Relaxed surfaces of CsTi3Bi5 (P6/mmm)

Miller indices refer to the conventional cell with roughly a = 5.8 Å, c = 9.2 Å. A slab's termination, or an adsorbate's site, needn't be the most stable one. Unless it was free, the lattice is the bulk crystal's, which may come from another functional.

A (0001) slab (20 Bi, 4 Cs and 12 Ti atoms), relaxed in r2SCAN+rVV10:
36
Lattice="5.7825 0 0 0 10.0156 0 0 0 35.1686" pbc="T T F"
Cs 0 0 8.634
Bi 0 3.388 10.432
Bi 0 6.628 10.432
Bi 2.891 1.73 10.452
Bi 2.891 8.286 10.452
Bi 0 0 12.87
Ti 2.891 0 12.854
Ti 1.445 2.505 12.867
Ti 4.337 2.505 12.867
Ti 0 5.008 12.878
Bi 2.891 5.008 12.881
Ti 1.445 7.511 12.867
Ti 4.337 7.511 12.867
Bi 2.891 1.666 15.292
Bi 0 3.335 15.299
Bi 0 6.681 15.299
Bi 2.891 8.349 15.292
Cs 0 0 17.585
Cs 2.891 5.008 17.584
Bi 2.891 1.673 19.87
Bi 0 3.341 19.877
Bi 0 6.674 19.877
Bi 2.891 8.342 19.87
Bi 0 0 22.287
Ti 2.891 0 22.291
Ti 1.446 2.503 22.302
Ti 4.337 2.503 22.302
Ti 0 5.008 22.315
Bi 2.891 5.008 22.299
Ti 1.446 7.513 22.302
Ti 4.337 7.513 22.302
Bi 2.891 1.62 24.737
Bi 0 3.278 24.717
Bi 0 6.738 24.717
Bi 2.891 8.396 24.737
Cs 2.891 5.008 26.534

A (10-11) slab (30 Bi, 6 Cs and 18 Ti atoms), relaxed in r2SCAN+rVV10:
54
Lattice="5.7825 0 0 0 21.2914 0 0 0 29.6374" pbc="T T F"
Bi 0 4.172 8.264
Bi 2.891 1.286 8.43
Ti 2.891 4.062 8.448
Bi 0 11.949 8.539
Bi 2.891 11.163 9.784
Bi 0 0.467 9.953
Cs 0 8.303 10.305
Ti 1.432 2.975 10.446
Ti 4.351 2.975 10.446
Ti 1.377 13.574 10.445
Ti 4.405 13.574 10.445
Cs 2.891 19.006 10.37
Bi 0 16.064 10.686
Bi 2.891 5.567 10.784
Bi 2.891 15.459 12.098
Bi 0 4.732 12.317
Bi 0 12.422 12.633
Ti 2.891 12.456 12.587
Ti 0 1.781 12.655
Bi 2.891 1.782 12.653
Bi 2.891 9.543 12.893
Bi 0 20.155 12.923
Bi 0 8.72 14.37
Bi 2.891 19.361 14.437
Ti 1.455 0.602 14.835
Ti 4.328 0.602 14.835
Cs 2.891 5.934 14.819
Ti 1.455 11.266 14.803
Ti 4.328 11.266 14.803
Cs 0 16.58 14.819
Bi 2.891 13.799 15.2
Bi 0 3.149 15.267
Bi 2.891 2.325 16.745
Bi 0 13.005 16.714
Ti 0 10.088 16.983
Bi 2.891 10.087 16.985
Bi 0 20.738 17.004
Ti 2.891 20.704 17.05
Bi 0 7.136 17.32
Bi 2.891 17.701 17.539
Bi 2.891 6.302 18.853
Bi 0 17.096 18.952
Ti 1.432 8.894 19.191
Ti 4.351 8.894 19.191
Ti 1.377 19.586 19.193
Ti 4.405 19.586 19.193
Cs 0 3.566 19.333
Cs 2.891 14.154 19.268
Bi 0 11.402 19.684
Bi 2.891 0.705 19.853
Bi 0 21.211 21.098
Ti 2.891 7.807 21.189
Bi 2.891 10.583 21.207
Bi 0 7.697 21.373

A (11-22) slab (25 Bi, 5 Cs and 15 Ti atoms), relaxed in r2SCAN+rVV10:
45
Lattice="10.0156 0 0 0 11.0313 0 0 0 28.7709" pbc="T T F"
Bi 8.471 0.43 8.094
Bi 1.641 0.52 8.217
Ti 7.537 3.028 8.508
Bi 5.01 2.522 9.508
Cs 0.005 8.065 9.518
Ti 0.014 2.438 9.552
Bi 1.636 4.516 10.566
Bi 8.428 4.63 10.623
Bi 6.67 9.936 10.641
Bi 3.312 9.96 10.593
Ti 7.516 1.717 10.736
Ti 2.471 1.781 10.663
Cs 4.99 6.385 11.778
Ti 4.976 0.965 11.933
Bi 0.015 0.958 11.996
Bi 1.712 8.426 13.1
Bi 8.274 8.419 13.095
Ti 2.511 0.212 13.166
Ti 7.508 0.209 13.162
Bi 6.651 3.014 13.25
Bi 3.304 3.051 13.21
Cs 9.979 4.969 14.385
Ti 0.01 10.485 14.385
Bi 4.998 10.485 14.385
Bi 6.651 6.924 15.521
Bi 3.304 6.887 15.56
Ti 2.511 9.726 15.605
Ti 7.508 9.729 15.609
Bi 1.712 1.512 15.671
Bi 8.274 1.519 15.676
Bi 0.015 8.98 16.774
Ti 4.976 8.973 16.838
Cs 4.99 3.553 16.993
Ti 7.516 8.221 18.035
Bi 6.67 0.002 18.13
Bi 8.428 5.308 18.148
Ti 2.471 8.158 18.108
Bi 1.636 5.422 18.205
Bi 3.312 11.009 18.177
Ti 0.014 7.5 19.219
Cs 0.005 1.873 19.253
Bi 5.01 7.416 19.263
Ti 7.537 6.91 20.263
Bi 1.641 9.418 20.554
Bi 8.471 9.508 20.677

A (10-11) slab (15 Bi, 3 Cs and 9 Ti atoms), relaxed in r2SCAN+rVV10 with the first 12 atoms held:
27
Lattice="5.7825 0 0 2.8913 10.6457 0 0 0 29.305" pbc="T T F"
Bi 5.783 4.714 12.277
Bi 2.891 1.789 12.609
Ti 5.783 1.789 12.609
Bi 2.891 9.51 12.942
Bi 5.783 8.725 14.415
Ti 1.446 0.611 14.819
Ti 4.337 0.611 14.819
Cs 2.891 5.934 14.819
Bi 5.783 3.144 15.223
Bi 2.891 2.359 16.696
Bi 2.891 10.079 17.028
Ti 5.783 10.079 17.028
Bi 5.783 4.138 8.212
Bi 2.891 1.248 8.406
Ti 2.891 4.029 8.397
Bi 5.783 0.442 9.935
Cs 5.783 8.304 10.329
Ti 1.434 2.961 10.4
Ti 4.349 2.961 10.4
Bi 2.891 5.554 10.725
Bi 5.783 7.064 17.528
Bi 2.891 6.446 18.944
Ti 4.272 8.934 19.193
Ti 7.293 8.934 19.193
Cs 5.783 3.511 19.267
Bi 2.891 0.697 19.846
Bi 2.891 10.555 21.103

A (30-32) slab (35 Bi, 7 Cs and 21 Ti atoms), relaxed in r2SCAN+rVV10 with the first 24 atoms held:
63
Lattice="5.7825 0 0 0 29.9096 0 0 0 29.0142" pbc="T T F"
Bi 0 9.875 12.909
Ti 1.446 12.439 12.934
Ti 4.337 12.439 12.934
Bi 0 29.815 12.909
Bi 2.891 15.004 12.96
Bi 2.891 24.974 12.96
Cs 2.891 7.175 13.721
Bi 0 22.13 13.721
Ti 2.891 22.13 13.721
Ti 1.446 1.911 14.507
Ti 4.337 1.911 14.507
Bi 0 4.475 14.533
Bi 0 14.445 14.533
Bi 2.891 19.286 14.482
Bi 2.891 29.256 14.482
Ti 0 11.601 15.294
Bi 2.891 11.601 15.294
Cs 0 26.556 15.294
Bi 2.891 3.916 16.106
Bi 0 8.757 16.054
Bi 0 18.727 16.054
Ti 1.446 21.291 16.08
Ti 4.337 21.291 16.08
Bi 2.891 23.856 16.106
Bi 2.891 1.687 8.185
Bi 2.891 23.783 9.058
Ti 0 23.691 9.229
Bi 0 1.086 9.556
Bi 0 20.942 9.668
Bi 2.891 6.086 9.758
Ti 1.519 3.566 9.857
Ti 4.263 3.566 9.857
Cs 2.891 28.272 10.524
Bi 0 13.244 10.602
Ti 2.891 13.197 10.793
Bi 0 5.682 11.199
Bi 2.891 10.429 11.232
Bi 2.891 20.369 11.305
Bi 0 25.557 11.3
Ti 1.451 22.943 11.372
Ti 4.332 22.943 11.372
Ti 0 2.751 12.133
Cs 0 17.637 12.069
Bi 2.891 2.742 12.178
Bi 0 1.1 16.843
Ti 2.891 1.07 16.892
Cs 2.891 16.001 16.9
Ti 1.511 10.779 17.594
Ti 4.271 10.779 17.594
Bi 2.891 8.286 17.659
Bi 0 23.27 17.765
Bi 2.891 28.104 17.802
Bi 0 13.261 17.897
Ti 0 20.511 18.212
Cs 0 5.476 18.426
Bi 2.891 20.44 18.415
Ti 1.377 0.286 19.176
Ti 4.406 0.286 19.176
Bi 2.891 12.67 19.244
Bi 0 27.698 19.331
Bi 2.891 2.766 19.454
Cs 2.891 24.869 19.876
Bi 0 2.178 20.825

A (30-32) slab (35 Bi, 7 Cs and 21 Ti atoms), relaxed in r2SCAN+rVV10 with the first 27 atoms held:
63
Lattice="5.7825 0 0 0 29.9096 0 0 0 29.7751" pbc="T T F"
Bi 0 9.875 12.909
Ti 1.446 12.439 12.934
Ti 4.337 12.439 12.934
Bi 0 29.815 12.909
Bi 2.891 15.004 12.96
Bi 2.891 24.974 12.96
Cs 2.891 7.175 13.721
Bi 0 22.13 13.721
Ti 2.891 22.13 13.721
Ti 1.446 1.911 14.507
Ti 4.337 1.911 14.507
Bi 0 4.475 14.533
Bi 0 14.445 14.533
Bi 2.891 19.286 14.482
Bi 2.891 29.256 14.482
Ti 0 11.601 15.294
Bi 2.891 11.601 15.294
Cs 0 26.556 15.294
Bi 2.891 3.916 16.106
Bi 0 8.757 16.054
Bi 0 18.727 16.054
Ti 1.446 21.291 16.08
Ti 4.337 21.291 16.08
Bi 2.891 23.856 16.106
Bi 0 1.072 16.866
Ti 2.891 1.072 16.866
Cs 2.891 16.027 16.866
Bi 2.891 1.643 8.24
Bi 0 1.061 9.588
Bi 2.891 6.067 9.786
Bi 0 21.089 9.756
Ti 1.518 3.551 9.869
Ti 4.265 3.551 9.869
Cs 2.891 28.217 10.559
Bi 2.891 20.498 11.09
Bi 0 5.675 11.207
Bi 2.891 10.457 11.441
Ti 1.378 22.968 11.423
Ti 4.404 22.968 11.423
Bi 0 25.462 11.38
Cs 0 17.764 12.126
Ti 0 2.745 12.158
Bi 2.891 2.738 12.196
Bi 2.891 28.133 17.632
Bi 2.891 8.139 17.703
Ti 1.43 10.75 17.67
Ti 4.353 10.75 17.67
Bi 0 13.29 17.781
Bi 0 23.263 17.777
Ti 0 20.506 18.231
Bi 2.891 20.459 18.432
Cs 0 5.502 18.514
Ti 1.457 0.238 19.225
Ti 4.326 0.238 19.225
Bi 2.891 2.799 19.309
Bi 0 27.539 19.288
Bi 2.891 12.715 19.414
Ti 2.891 9.957 19.813
Cs 2.891 24.888 19.913
Bi 0 9.872 19.99
Bi 0 2.229 20.943
Ti 0 29.39 21.363
Bi 2.891 29.307 21.567

A (20-23) slab (30 Bi, 6 Cs and 18 Ti atoms), relaxed in r2SCAN+rVV10 with the first 23 atoms held:
54
Lattice="5.7825 0 0 2.8913 24.0565 0 0 0 30.4903" pbc="T T F"
Bi 5.783 3.477 12.522
Bi 5.783 14.984 13.174
Cs 2.891 17.802 13.29
Bi 5.783 20.619 13.405
Bi 2.891 8.069 14.057
Ti 2.891 11.006 14.267
Bi 5.783 11.006 14.267
Ti 4.337 23.034 14.267
Ti 7.228 23.034 14.267
Bi 2.891 13.942 14.478
Bi 5.783 1.393 15.13
Cs 2.891 4.21 15.245
Bi 5.783 7.027 15.361
Bi 5.783 18.534 16.012
Ti 1.446 9.442 16.223
Ti 4.337 9.442 16.223
Bi 2.891 21.47 16.223
Ti 5.783 21.47 16.223
Bi 2.891 0.35 16.434
Bi 2.891 11.857 17.085
Cs 5.783 14.674 17.201
Bi 2.891 17.491 17.316
Bi 5.783 4.942 17.968
Bi 2.891 0.74 8.309
Bi 2.891 23.775 9.38
Bi 5.783 11.371 10.19
Ti 1.515 2.037 10.443
Ti 4.268 2.037 10.443
Bi 2.891 4.411 11.202
Cs 5.783 7.396 11.341
Bi 2.891 10.345 11.264
Bi 2.891 21.671 12.053
Bi 2.891 0.463 12.337
Ti 5.783 0.517 12.325
Ti 4.41 12.581 12.39
Ti 7.155 12.581 12.39
Bi 2.891 7.874 18.177
Ti 5.783 7.895 18.195
Ti 4.352 19.926 18.185
Ti 7.213 19.926 18.185
Bi 5.783 10.804 18.396
Bi 5.783 22.305 19.11
Cs 5.783 1.032 19.222
Bi 2.891 3.803 19.267
Ti 2.891 18.483 19.922
Ti 1.437 6.278 20.136
Ti 4.345 6.278 20.136
Bi 5.783 18.314 20.095
Bi 2.891 21.212 20.471
Cs 2.891 11.061 20.956
Bi 5.783 8.589 21.13
Ti 2.891 4.768 21.864
Bi 5.783 4.625 22.005
Bi 2.891 7.463 22.487

A (10-12) slab (15 Bi, 3 Cs and 9 Ti atoms), relaxed in r2SCAN+rVV10 with the first 12 atoms held:
27
Lattice="5.7825 0 0 0 13.7319 0 0 0 27.911" pbc="T T F"
Cs 0 6.427 12.243
Ti 0 13.293 12.243
Bi 2.891 13.293 12.243
Bi 2.891 9.199 12.758
Bi 0 2.437 12.869
Ti 1.446 11.467 13.956
Ti 4.337 11.467 13.956
Bi 2.891 6.764 15.042
Bi 0 0.002 15.153
Cs 2.891 2.774 15.668
Bi 0 9.64 15.668
Ti 2.891 9.64 15.668
Bi 2.891 0.319 8.144
Bi 0 3.144 8.804
Ti 2.891 3.001 8.963
Bi 0 12.83 9.287
Ti 1.431 1.38 10.54
Ti 4.352 1.38 10.54
Bi 0 10.439 11.542
Bi 2.891 3.734 11.651
Bi 0 5.58 16.2
Bi 2.891 12.485 16.29
Ti 1.374 7.808 17.31
Ti 4.408 7.808 17.31
Bi 2.891 9.751 18.808
Cs 0 12.348 18.836
Bi 0 8.561 19.703

A (20-21) slab (25 Bi, 5 Cs and 15 Ti atoms), relaxed in r2SCAN+rVV10 with the first 18 atoms held:
45
Lattice="5.7825 0 0 2.8913 19.4445 0 0 0 29.9081" pbc="T T F"
Bi 5.783 0.476 13.029
Cs 2.891 7.788 13.25
Bi 5.783 15.099 13.471
Bi 5.783 5.162 14.278
Ti 1.446 2.604 14.46
Ti 4.337 2.604 14.46
Bi 2.891 12.326 14.46
Ti 5.783 12.326 14.46
Bi 2.891 0.046 14.642
Bi 5.783 9.553 15.448
Cs 2.891 16.865 15.67
Bi 2.891 4.732 15.891
Bi 5.783 14.239 16.697
Ti 2.891 1.959 16.879
Bi 5.783 1.959 16.879
Ti 4.337 11.682 16.879
Ti 7.228 11.682 16.879
Bi 2.891 9.124 17.061
Bi 2.891 1.792 8.217
Cs 5.783 9.013 8.555
Bi 2.891 6.298 9.353
Bi 5.783 1.325 9.609
Ti 1.512 3.822 9.684
Ti 4.27 3.822 9.684
Bi 2.891 10.999 10.574
Bi 5.783 6.019 10.892
Cs 5.783 18.159 10.862
Bi 2.891 15.449 11.833
Ti 5.783 3.232 12.034
Bi 2.891 3.212 12.082
Bi 5.783 10.475 12.065
Ti 4.274 12.977 12.099
Ti 7.291 12.977 12.099
Bi 5.783 18.593 17.903
Cs 5.783 6.544 18.178
Bi 2.891 13.821 18.414
Ti 2.891 11.096 19.077
Bi 2.891 3.882 19.164
Ti 1.461 1.32 19.288
Ti 4.321 1.32 19.288
Bi 5.783 11.055 19.262
Bi 2.891 18.135 19.564
Bi 5.783 3.43 20.851
Ti 5.783 0.721 21.467
Bi 2.891 0.654 21.662

A (20-21) slab (25 Bi, 5 Cs and 15 Ti atoms), relaxed in r2SCAN+rVV10 with the first 14 atoms held:
45
Lattice="5.7825 0 0 2.8913 19.4445 0 0 0 28.9197" pbc="T T F"
Bi 5.783 10.413 12.222
Bi 5.783 0.476 13.029
Cs 2.891 7.788 13.25
Bi 5.783 15.099 13.471
Bi 5.783 5.162 14.278
Ti 1.446 2.604 14.46
Ti 4.337 2.604 14.46
Bi 2.891 12.326 14.46
Ti 5.783 12.326 14.46
Bi 2.891 0.046 14.642
Bi 5.783 9.553 15.448
Cs 2.891 16.865 15.67
Bi 2.891 4.732 15.891
Bi 5.783 14.239 16.697
Bi 2.891 1.832 8.175
Cs 5.783 9.096 8.549
Bi 2.891 6.324 9.319
Bi 5.783 1.353 9.59
Bi 5.783 13.619 9.646
Ti 1.515 3.846 9.673
Ti 4.268 3.846 9.673
Ti 2.891 13.57 9.848
Bi 2.891 10.86 10.525
Cs 5.783 18.179 10.791
Bi 5.783 6.039 10.878
Bi 2.891 15.569 11.795
Ti 5.783 3.247 12.013
Ti 4.336 12.969 12.043
Ti 7.229 12.969 12.043
Bi 2.891 3.221 12.064
Bi 5.783 1.964 16.849
Ti 2.891 1.958 16.895
Ti 4.339 11.684 16.865
Ti 7.226 11.684 16.865
Bi 2.891 9.097 17.164
Cs 5.783 6.46 18.14
Bi 5.783 18.556 18.059
Bi 2.891 13.841 18.385
Ti 2.891 11.137 19.07
Ti 1.372 1.328 19.228
Ti 4.411 1.328 19.228
Bi 5.783 11.086 19.245
Bi 2.891 3.825 19.33
Bi 2.891 18.268 19.53
Bi 5.783 3.335 20.744

A (21-31) slab (30 Bi, 6 Cs and 18 Ti atoms), relaxed in r2SCAN+rVV10 with the first 25 atoms held:
54
Lattice="11.0313 0 0 3.4535 13.2905 0 0 0 28.4406" pbc="T T F"
Bi 2.485 2.675 11.901
Ti 9.727 9.32 11.901
Bi 5.389 11.878 12.041
Bi 6.904 8.968 12.659
Cs 6.485 4.955 12.829
Ti 12 4.955 12.829
Ti 8.211 11.601 12.829
Bi 6.065 0.942 12.998
Bi 11.034 11.323 13.617
Ti 3.242 0.591 13.756
Bi 10.485 7.236 13.756
Bi 9.935 3.149 13.896
Bi 0.42 0.239 14.515
Ti 1.727 2.871 14.684
Cs 3.453 9.517 14.684
Ti 8.969 9.517 14.684
Bi 3.034 5.504 14.854
Bi 4.549 2.594 15.472
Ti 11.243 5.152 15.612
Bi 7.454 11.797 15.612
Bi 6.904 7.71 15.752
Bi 8.42 4.801 16.37
Ti 2.485 0.788 16.54
Cs 8 0.788 16.54
Ti 9.727 7.433 16.54
Bi 11.488 2.757 8.35
Ti 4.638 0.272 8.489
Bi 5.349 13.221 8.765
Cs 5.102 9.181 9.133
Ti 3.167 2.556 9.165
Bi 4.478 5.063 9.242
Bi 6.06 2.32 9.716
Ti 1.724 4.682 10.147
Bi 8.97 11.432 10.067
Bi 8.506 7.397 10.181
Bi 9.885 4.482 10.598
Cs 9.453 0.398 10.906
Ti 3.983 0.415 10.987
Bi 12.433 9.624 11.039
Ti 11.204 7.045 11.056
Bi 3.036 6.853 11.585
Bi 11.049 10.07 16.714
Bi 12.572 7.102 17.42
Ti 8.208 9.741 17.445
Bi 0.95 3.083 17.46
Bi 3.945 12.328 17.66
Ti 10.469 5.424 18.183
Ti 6.709 12.036 18.308
Cs 5.004 5.396 18.375
Bi 5.265 9.492 18.362
Bi 4.484 1.29 18.571
Bi 8.917 7.607 19.264
Bi 9.495 11.863 19.277
Ti 7.546 9.969 19.923
